Relaxed structures: Fe(110) on Ta-ended TaN(10−11) (tungsten carbide structure)

The metal film is strained to fit the substrate, and the learned potential PET-MAD placed it. DFT then relaxed the substrate's upper half and the film's two nearest planes, with the rest of the film rigid.

The substrate's slab alone (20 N and 20 Ta atoms), relaxed in r2SCAN+rVV10:
40
Lattice="-5.153 -2.7372 0 6.1273 -5.4745 0 0 0 26.6112" pbc="T T F"
N -1.129 -5.844 5.5
N 2.979 -5.844 5.5
N -4.193 -3.107 5.5
N -0.085 -3.107 5.5
Ta 1.107 -6.698 5.764
Ta -1.956 -3.961 5.764
Ta 2.152 -3.961 5.764
Ta -0.912 -1.223 5.764
N 1.076 -5.117 7.324
N 5.185 -5.117 7.324
N -1.987 -2.38 7.324
N 2.121 -2.38 7.324
Ta -0.984 -5.898 7.636
Ta 3.124 -5.898 7.636
Ta -4.048 -3.16 7.636
Ta 0.06 -3.16 7.636
N 2.125 -7.083 9.235
N -0.939 -4.346 9.235
N 3.169 -4.346 9.235
N 0.106 -1.608 9.235
Ta 1.115 -5.13 9.552
Ta 5.223 -5.13 9.552
Ta -1.948 -2.392 9.552
Ta 2.16 -2.392 9.552
N 0.121 -6.318 11.167
N 4.23 -6.318 11.167
N -2.942 -3.58 11.167
N 1.166 -3.58 11.167
Ta 2.165 -7.097 11.458
Ta -0.899 -4.36 11.458
Ta 3.21 -4.36 11.458
Ta 0.146 -1.623 11.458
N -1.858 -5.562 12.994
N 2.251 -5.562 12.994
N -4.921 -2.825 12.994
N -0.813 -2.825 12.994
Ta 0.141 -6.325 13.332
Ta 4.25 -6.325 13.332
Ta -2.922 -3.588 13.332
Ta 1.186 -3.588 13.332

The strained film alone (32 Fe atoms), relaxed in r2SCAN+rVV10:
32
Lattice="-5.153 -2.7372 0 6.1273 -5.4745 0 0 0 26.6112" pbc="T T F"
Fe -0.231 -7.057 15.59
Fe 2.346 -5.688 15.59
Fe 0.17 -4.662 15.59
Fe -2.006 -3.635 15.59
Fe 2.746 -3.293 15.59
Fe -4.182 -2.609 15.59
Fe 0.57 -2.267 15.59
Fe -1.606 -1.24 15.59
Fe 1.051 -6.363 17.59
Fe -1.125 -5.337 17.589
Fe 3.627 -4.994 17.589
Fe -3.301 -4.31 17.589
Fe 1.451 -3.968 17.589
Fe -0.725 -2.941 17.589
Fe -2.9 -1.915 17.59
Fe -0.324 -0.546 17.589
Fe -0.243 -7.038 19.624
Fe 2.334 -5.669 19.624
Fe 0.158 -4.643 19.624
Fe -2.018 -3.616 19.624
Fe 2.734 -3.274 19.624
Fe -4.194 -2.59 19.624
Fe 0.559 -2.247 19.624
Fe -1.617 -1.221 19.624
Fe 1.046 -6.353 21.642
Fe -1.13 -5.327 21.642
Fe 3.622 -4.985 21.642
Fe -3.306 -4.301 21.642
Fe 1.446 -3.958 21.642
Fe -0.73 -2.932 21.642
Fe -2.906 -1.905 21.642
Fe -0.329 -0.537 21.642
